Relaxed surfaces of Sc2AlCo3 (P63/mmc)

Miller indices refer to the conventional cell with roughly a = 5.0 Å, c = 8.0 Å. A slab's termination, or an adsorbate's site, needn't be the most stable one. Unless it was free, the lattice is the bulk crystal's, which may come from another functional.

A (10-12) slab (8 Al, 24 Co and 16 Sc atoms, net moment 27.9 μB), relaxed in r2SCAN:
48
Lattice="4.9718 0 0 0 11.8952 0 0 0 26.6038" pbc="T T F"
Sc 0 3.447 7.65
Co 1.193 0.673 8.218
Co 3.779 0.673 8.218
Sc 2.486 10.078 8.176
Co 0 5.99 8.727
Al 0 8.468 8.685
Al 2.486 2.65 8.845
Sc 2.486 6.949 9.266
Co 0 10.897 9.337
Co 1.233 4.488 9.868
Co 3.739 4.488 9.868
Sc 0 1.931 10.253
Sc 2.486 0.09 10.455
Co 1.3 9.353 10.782
Co 3.672 9.353 10.782
Sc 0 6.833 11.152
Co 2.486 2.885 11.427
Al 2.486 5.406 11.808
Al 0 11.295 11.81
Co 2.486 7.879 12.256
Sc 0 3.964 12.425
Co 1.28 1.363 12.811
Co 3.692 1.363 12.811
Sc 2.486 10.686 13.246
Sc 0 8.841 13.358
Co 1.206 6.269 13.793
Co 3.765 6.269 13.793
Sc 2.486 3.668 14.179
Co 0 11.648 14.348
Al 0 2.226 14.796
Al 2.486 8.232 14.793
Co 0 4.747 15.177
Sc 2.486 0.799 15.452
Co 1.186 10.175 15.822
Co 3.786 10.175 15.822
Sc 0 7.542 16.149
Sc 2.486 5.701 16.35
Co 1.253 3.145 16.736
Co 3.719 3.145 16.736
Sc 0 0.683 17.338
Co 2.486 8.63 17.267
Al 0 4.982 17.759
Co 2.486 1.642 17.877
Al 2.486 11.059 17.919
Co 1.293 6.959 18.386
Co 3.679 6.959 18.386
Sc 0 9.449 18.428
Sc 2.486 4.185 18.954

A (0001) slab (8 Al, 24 Co and 16 Sc atoms, net moment 26.8 μB), relaxed in r2SCAN:
48
Lattice="4.9718 0 0 0 8.6114 0 0 0 31.3122" pbc="T T F"
Al 0 0.055 7.627
Sc 0 2.993 8.102
Sc 2.486 7.09 8.088
Co 1.326 0.796 9.53
Co 3.646 0.796 9.53
Co 2.486 2.916 9.508
Co 1.23 5.034 9.535
Co 3.742 5.034 9.535
Co 0 7.066 9.514
Sc 0 2.874 10.994
Sc 2.486 7.205 11.005
Al 0 0.015 11.51
Al 2.486 4.323 11.598
Sc 2.486 1.446 12.097
Sc 0 5.767 12.139
Co 0 1.491 13.609
Co 1.196 3.562 13.615
Co 3.775 3.562 13.615
Co 2.486 5.809 13.619
Co 1.284 7.881 13.603
Co 3.688 7.881 13.603
Sc 2.486 1.435 15.083
Sc 0 5.738 15.112
Al 0 0.001 15.655
Al 2.486 4.305 15.657
Sc 0 2.871 16.23
Sc 2.486 7.179 16.2
Co 1.29 0.744 17.697
Co 3.682 0.744 17.697
Co 2.486 2.814 17.704
Co 1.202 5.036 17.709
Co 3.77 5.036 17.709
Co 0 7.108 17.693
Sc 0 2.86 19.215
Sc 2.486 7.15 19.173
Al 0 8.594 19.714
Al 2.486 4.291 19.802
Sc 2.486 1.431 20.318
Sc 0 5.712 20.307
Co 0 1.39 21.804
Co 1.16 3.51 21.783
Co 3.812 3.51 21.783
Co 2.486 5.851 21.798
Co 1.256 7.883 21.777
Co 3.716 7.883 21.777
Sc 2.486 1.313 23.21
Sc 0 5.827 23.224
Al 2.486 4.251 23.685

A (10-11) slab (12 Al, 36 Co and 24 Sc atoms, net moment 45.7 μB), relaxed in r2SCAN:
72
Lattice="9.5947 0 0 -2.5763 9.6041 0 0 0 26.3382" pbc="T T F"
Al 3.749 1.006 7.578
Sc 6.538 4.288 7.933
Sc 5.419 9.215 7.923
Co 1.306 0.36 8.135
Co -0.144 5.103 8.11
Sc 1.803 3.062 8.375
Sc 0.494 7.854 8.381
Co 5.372 0.025 9.11
Co 4.657 2.657 9.117
Co 3.984 4.913 9.159
Co 3.34 7.361 9.158
Al 5.738 6.691 9.283
Al 7.001 1.872 9.368
Co -0.17 1.259 9.624
Co -0.837 3.614 9.64
Co -1.496 6.04 9.637
Co -2.108 8.442 9.618
Sc 2.706 0.725 10.23
Sc 1.392 5.521 10.184
Co 3.346 3.476 10.902
Sc 6.225 4.252 10.883
Co 2.046 8.264 10.896
Sc 4.933 9.031 10.853
Al 0.94 2.83 11.234
Al -0.361 7.621 11.228
Sc 5.25 1.407 11.65
Sc 3.936 6.204 11.635
Co 6.803 6.977 11.635
Co 8.108 2.17 11.658
Sc 0.443 0.123 12.28
Sc -0.822 4.924 12.291
Co 2.684 1.967 12.864
Co 2.014 4.442 12.871
Co 1.38 6.76 12.87
Co 0.721 9.245 12.862
Al 4.446 3.772 13.177
Al 3.15 8.56 13.161
Co 7.488 0.761 13.474
Co 6.875 3.088 13.476
Co 6.216 5.573 13.469
Co 5.582 7.891 13.467
Sc -1.176 7.409 14.048
Sc 0.134 2.606 14.058
Co 2.064 0.559 14.681
Sc 4.922 1.322 14.689
Co 0.793 5.356 14.703
Sc 3.66 6.129 14.703
Al 7.957 4.712 15.11
Al 6.657 9.503 15.104
Co 5.55 4.069 15.443
Co 4.25 8.857 15.436
Sc 2.663 3.302 15.485
Sc 1.371 8.081 15.455
Sc 7.467 2.004 16.108
Sc 6.204 6.812 16.154
Co 0.748 1.47 16.714
Co 0.109 3.891 16.72
Co -0.502 6.292 16.701
Co -1.162 8.719 16.698
Al 3.171 0.857 16.97
Al 1.858 5.642 17.056
Co 5.515 0.071 17.221
Co 4.801 2.704 17.228
Co 4.256 4.972 17.181
Co 3.612 7.42 17.179
Sc 7.102 4.479 17.957
Sc 5.793 9.271 17.964
Co 8.866 2.368 18.203
Co -1.855 7.23 18.229
Sc 2.177 3.118 18.415
Sc 1.059 8.045 18.405
Al 6.424 1.723 18.761

A (10-10) slab (6 Al, 18 Co and 12 Sc atoms, net moment 22.8 μB), relaxed in r2SCAN:
36
Lattice="4.9718 0 0 0 8.2061 0 0 0 26.4888" pbc="T T F"
Sc 0 4.563 7.443
Sc 0 7.746 7.443
Co 2.486 6.155 7.572
Co 1.115 2.052 8.439
Co 3.856 2.052 8.439
Al 2.486 0.037 8.84
Al 2.486 4.066 8.84
Co 1.178 6.155 9.615
Co 3.793 6.155 9.615
Sc 0 0.531 10.362
Sc 0 3.572 10.362
Co 2.486 2.052 10.482
Co 0 6.155 11.738
Sc 2.486 4.668 11.791
Sc 2.486 7.641 11.791
Co 1.293 2.052 12.543
Co 3.679 2.052 12.543
Al 0 0 13.244
Al 0 4.103 13.244
Co 1.293 6.155 13.946
Co 3.679 6.155 13.946
Sc 2.486 0.565 14.698
Sc 2.486 3.538 14.698
Co 0 2.052 14.751
Co 2.486 6.155 16.006
Sc 0 4.634 16.127
Sc 0 7.675 16.127
Co 1.178 2.052 16.874
Co 3.793 2.052 16.874
Al 2.486 4.14 17.649
Al 2.486 8.169 17.649
Co 1.115 6.155 18.05
Co 3.856 6.155 18.05
Co 2.486 2.052 18.916
Sc 0 0.46 19.046
Sc 0 3.643 19.046

A (20-23) slab (14 Al, 42 Co and 28 Sc atoms, net moment 50.5 μB), relaxed in r2SCAN with the first 29 atoms held:
84
Lattice="4.9718 0 0 2.4859 20.8857 0 0 0 28.0002" pbc="T T F"
Sc 2.486 12.45 12.092
Sc 4.972 5.681 12.243
Al 4.972 1.123 12.308
Sc 2.486 17.45 12.373
Sc 4.972 10.681 12.525
Co 1.289 3.195 12.992
Co 3.683 3.195 12.992
Co 4.972 13.588 13.055
Al 4.972 16.121 13.154
Co 1.197 8.161 13.316
Co 3.775 8.161 13.316
Co 4.972 18.654 13.253
Sc 2.486 0.676 13.783
Sc 2.486 14.792 13.935
Al 2.486 10.234 14
Sc 2.486 5.675 14.065
Sc 2.486 19.792 14.217
Co 4.972 1.814 14.747
Co 3.775 12.306 14.684
Co 6.168 12.306 14.684
Al 4.972 4.347 14.846
Co 4.972 6.88 14.945
Co 3.683 17.273 15.008
Co 6.261 17.273 15.008
Sc 4.972 9.787 15.475
Sc 2.486 3.018 15.627
Al 4.972 19.345 15.692
Sc 4.972 14.787 15.757
Sc 2.486 8.018 15.909
Sc 4.972 4.701 7.625
Al 4.972 9.879 8.23
Co 4.972 7.37 8.363
Co 1.19 1.852 8.579
Co 3.782 1.852 8.579
Sc 2.486 8.404 8.772
Al 2.486 3.932 8.887
Sc 4.972 20.228 8.954
Sc 2.486 13.376 9.241
Co 1.239 5.936 9.629
Co 3.733 5.936 9.629
Al 2.486 18.707 9.669
Co 4.972 0.343 9.923
Co 1.326 10.908 9.989
Co 3.646 10.908 9.989
Co 2.486 16.228 10.003
Sc 4.972 3.409 10.369
Sc 4.972 17.292 10.447
Al 4.972 12.895 10.592
Sc 4.972 8.369 10.678
Sc 2.486 1.617 10.861
Co 3.731 14.909 11.322
Co 6.213 14.909 11.322
Co 2.486 4.525 11.4
Al 2.486 7.056 11.465
Co 2.486 9.56 11.571
Co 3.779 19.91 11.595
Co 6.165 19.91 11.595
Co 1.191 0.554 16.408
Co 3.78 0.554 16.408
Co 2.486 10.919 16.433
Al 2.486 13.404 16.541
Co 2.486 15.938 16.599
Co 1.243 5.555 16.674
Co 3.729 5.555 16.674
Sc 2.486 18.856 17.137
Sc 4.972 12.08 17.341
Al 4.972 7.556 17.434
Sc 4.972 3.164 17.551
Sc 4.972 17.068 17.611
Co 2.486 4.223 17.982
Co 1.289 9.626 17.972
Co 3.683 9.626 17.972
Co 4.972 20.121 18.076
Al 2.486 1.754 18.334
Co 3.72 14.522 18.388
Co 6.223 14.522 18.388
Sc 2.486 6.998 18.734
Sc 4.972 0.232 19.059
Al 2.486 16.547 19.105
Sc 2.486 11.973 19.179
Co 3.781 18.611 19.42
Co 6.163 18.611 19.42
Co 4.972 13.139 19.66
Sc 4.972 15.894 20.368

A (11-22) slab (10 Al, 30 Co and 20 Sc atoms, net moment 36.8 μB), relaxed in r2SCAN:
60
Lattice="8.6114 0 0 0 9.5947 0 0 0 25.5306" pbc="T T F"
Co 1.49 5.144 7.755
Sc 5.745 6.071 8.133
Sc 7.203 1.821 8.203
Al 4.364 2.268 8.418
Al 8.558 7.041 8.374
Sc 1.491 2.684 8.685
Co 3.487 4.551 8.672
Co 8.003 4.558 8.686
Sc 2.854 7.516 8.714
Co 0.708 9.392 8.694
Co 5.066 9.449 8.739
Co 7.113 8.741 9.541
Co 5.831 3.935 9.593
Sc 2.886 0.477 10.354
Sc 1.434 5.292 10.358
Al 0 0.963 10.617
Co 7.898 3.328 10.64
Al 4.31 5.737 10.613
Co 4.992 8.122 10.588
Co 3.559 3.279 10.703
Co 0.759 8.105 10.657
Sc 5.744 1.403 10.867
Sc 7.156 6.231 10.869
Co 1.496 2.69 11.715
Co 2.808 7.485 11.698
Sc 5.733 3.948 12.466
Sc 7.175 8.752 12.459
Co 0.734 6.878 12.732
Co 7.877 2.006 12.799
Co 3.576 2.07 12.75
Al 0 4.442 12.765
Co 5.035 6.814 12.78
Al 4.306 9.239 12.765
Sc 1.436 0.132 13.071
Sc 2.879 4.937 13.064
Co 5.803 1.4 13.832
Co 7.115 6.194 13.816
Sc 1.455 2.653 14.661
Sc 2.867 7.482 14.664
Co 5.052 5.605 14.828
Co 3.619 0.763 14.943
Co 7.852 0.779 14.874
Al 4.302 3.147 14.918
Co 0.713 5.556 14.891
Al 0 7.921 14.913
Sc 7.177 3.592 15.173
Sc 5.726 8.408 15.177
Co 2.781 4.949 15.938
Co 1.498 0.144 15.99
Sc 5.757 1.369 16.817
Co 0.608 4.327 16.844
Sc 7.12 6.2 16.846
Co 3.545 9.03 16.791
Co 7.903 9.087 16.837
Co 5.125 4.333 16.859
Al 4.247 6.616 17.112
Al 0.053 1.843 17.157
Sc 1.408 7.064 17.327
Sc 2.867 2.814 17.398
Co 7.121 3.741 17.776

A (10-13) slab (10 Al, 30 Co and 20 Sc atoms, net moment 35.5 μB), relaxed in r2SCAN with the first 20 atoms held:
60
Lattice="4.9718 0 0 2.4859 15.3033 0 0 0 26.2232" pbc="T T F"
Sc 2.486 10.758 11.002
Co 3.683 13.397 11.091
Co 6.261 13.397 11.091
Sc 2.486 0.688 11.209
Co 4.972 4.557 11.847
Al 2.486 8.035 12.068
Co 4.972 11.513 12.289
Sc 4.972 0.078 12.926
Co 1.289 2.672 13.044
Co 3.683 2.672 13.044
Sc 2.486 5.311 13.133
Al 4.972 13.869 13.222
Sc 4.972 7.124 13.311
Co 3.775 9.763 13.4
Co 6.168 9.763 13.4
Sc 2.486 12.357 13.518
Co 2.486 0.922 14.155
Al 4.972 4.4 14.377
Co 2.486 7.878 14.598
Sc 4.972 11.747 15.235
Al 4.972 0.212 7.452
Co 2.486 3.325 7.98
Sc 4.972 7.442 8.277
Al 2.486 5.793 8.458
Sc 2.486 12.586 8.51
Sc 4.972 14.606 8.618
Sc 4.972 4.199 8.771
Co 3.696 9.88 8.765
Co 6.248 9.88 8.765
Co 1.249 1.661 8.914
Co 3.723 1.661 8.914
Co 2.486 8.053 9.56
Al 4.972 11.764 9.688
Co 2.486 15.114 10.017
Sc 2.486 3.743 10.553
Co 1.19 6.279 10.687
Co 3.781 6.279 10.687
Sc 4.972 8.945 10.849
Al 4.972 2.232 10.956
Co 3.691 14.334 15.367
Co 6.253 14.334 15.367
Sc 4.972 1.641 15.473
Al 2.486 10.208 15.476
Sc 2.486 3.465 15.587
Co 1.299 6.14 15.757
Co 3.673 6.14 15.757
Sc 4.972 8.681 15.878
Co 2.486 12.633 16.537
Al 2.486 0.63 16.789
Co 4.972 4.352 16.88
Co 3.719 10.782 17.49
Co 6.225 10.782 17.49
Sc 2.486 8.17 17.633
Co 1.217 2.533 17.68
Co 3.754 2.533 17.68
Sc 4.972 13.036 17.885
Sc 2.486 15.17 17.895
Al 4.972 6.611 17.983
Sc 2.486 4.956 18.173
Co 4.972 9.108 18.426

A (11-23) slab (12 Al, 36 Co and 24 Sc atoms, net moment 43.1 μB), relaxed in r2SCAN with the first 29 atoms held:
72
Lattice="8.6114 0 0 4.3057 11.0886 0 0 0 25.9038" pbc="T T F"
Sc 7.176 4.816 11.047
Co 1.489 1.211 11.129
Co 5.05 6.786 11.095
Co 9.356 6.724 11.164
Sc 11.482 8.694 11.212
Al 8.611 9.109 11.589
Co 3.561 0.406 12.015
Co 2.817 5.919 12.049
Sc 5.741 9.525 11.967
Co 7.867 0.344 12.083
Sc 5.741 2.314 12.132
Al 8.611 2.729 12.509
Sc 2.87 3.144 12.887
Co 9.356 5.114 12.935
Co 5.05 5.052 13.003
Co 10.1 10.628 12.969
Sc 7.176 7.022 13.052
Al 4.306 7.437 13.429
Sc 10.047 7.853 13.806
Co 7.123 4.247 13.889
Co 7.867 9.76 13.923
Co 12.173 9.823 13.855
Sc 1.435 0.642 13.971
Al 4.306 1.057 14.349
Sc 7.176 1.472 14.726
Co 5.05 3.442 14.774
Co 9.356 3.38 14.843
Co 5.794 8.956 14.809
Sc 2.87 5.35 14.891
Sc 7.125 1.328 7.631
Co 10.087 4.4 7.707
Co 9.562 10.211 7.761
Al 4.318 1.468 7.884
Sc 5.752 5.232 8.292
Sc 1.537 1.881 8.371
Co 3.467 3.683 8.531
Co 8.023 3.701 8.587
Al 8.546 6.164 8.701
Co 11.436 9.269 8.669
Sc 2.849 6.542 9.019
Sc 7.239 10.101 9.225
Co 5.814 2.869 9.355
Co 4.92 8.337 9.45
Co 9.385 8.382 9.358
Al 4.376 10.815 9.655
Sc 5.747 0.122 10.082
Co 7.891 2.055 10.226
Co 7.123 7.543 10.195
Co 3.561 2.007 10.291
Sc 10.062 4.112 10.352
Al 4.319 4.454 10.662
Al 8.618 5.708 15.277
Sc 5.744 6.044 15.568
Co 2.814 2.601 15.745
Co 3.59 8.108 15.723
Co 7.845 8.132 15.67
Sc 10.035 10.052 15.846
Al 4.375 10.435 16.287
Co 9.239 1.844 16.495
Co 5.067 1.809 16.587
Co 10.106 7.28 16.646
Sc 2.907 0.047 16.717
Sc 7.133 3.627 16.91
Al 4.251 4.054 17.204
Co 7.142 0.923 17.265
Co 3.581 6.453 17.287
Co 7.864 6.473 17.389
Sc 10.056 4.558 17.499
Sc 5.784 8.18 17.528
Al 8.569 8.759 18.057
Co 9.567 11.068 18.156
Sc 11.373 8.958 18.316

A (20-21) slab (10 Al, 30 Co and 20 Sc atoms, net moment 37.4 μB), relaxed in r2SCAN with the first 23 atoms held:
60
Lattice="4.9718 0 0 2.4859 16.9676 0 0 0 24.9649" pbc="T T F"
Al 2.486 10.814 10.778
Sc 4.972 7.023 11.268
Sc 2.486 2.691 11.615
Co 3.775 16.956 11.62
Co 6.168 16.956 11.62
Co 2.486 8.451 11.698
Al 2.486 14.782 11.819
Co 4.972 4.146 11.941
Sc 4.972 9.907 12.024
Co 3.775 12.609 12.019
Co 6.168 12.609 12.019
Sc 2.486 5.574 12.371
Al 4.972 1.783 12.861
Sc 4.972 14.961 13.35
Co 1.289 7.925 13.702
Co 3.683 7.925 13.702
Sc 2.486 10.628 13.697
Co 2.486 16.389 13.78
Al 4.972 5.752 13.902
Co 4.972 12.083 14.024
Sc 2.486 0.876 14.106
Co 1.289 3.579 14.101
Co 3.683 3.579 14.101
Sc 4.972 3.769 7.434
Al 4.972 15.81 7.461
Co 1.169 1.004 7.718
Co 3.803 1.004 7.718
Co 4.972 9.775 7.838
Sc 2.486 10.945 7.826
Co 2.486 5.217 7.924
Co 3.747 13.629 8.032
Co 6.197 13.629 8.032
Sc 4.972 6.859 8.134
Al 2.486 2.88 8.617
Sc 2.486 15.966 9.005
Sc 4.972 11.707 9.536
Co 2.486 0.482 9.616
Co 3.732 9.035 9.562
Co 6.211 9.035 9.562
Al 2.486 6.91 9.684
Sc 4.972 1.945 9.933
Co 1.182 4.694 9.897
Co 3.79 4.694 9.897
Co 2.486 13.135 9.887
Sc 4.972 14.626 10.291
Sc 2.486 13.571 14.598
Al 4.972 9.653 15.048
Sc 2.486 5.957 15.39
Co 3.784 15.879 15.65
Co 6.159 15.879 15.65
Sc 4.972 1.406 15.839
Co 4.972 7.257 15.764
Co 3.648 11.564 15.948
Co 6.296 11.564 15.948
Co 2.486 2.949 15.984
Al 4.972 13.721 16.189
Sc 2.486 8.889 16.296
Sc 4.972 4.43 16.461
Al 2.486 0.586 17.036
Sc 2.486 15.103 17.454
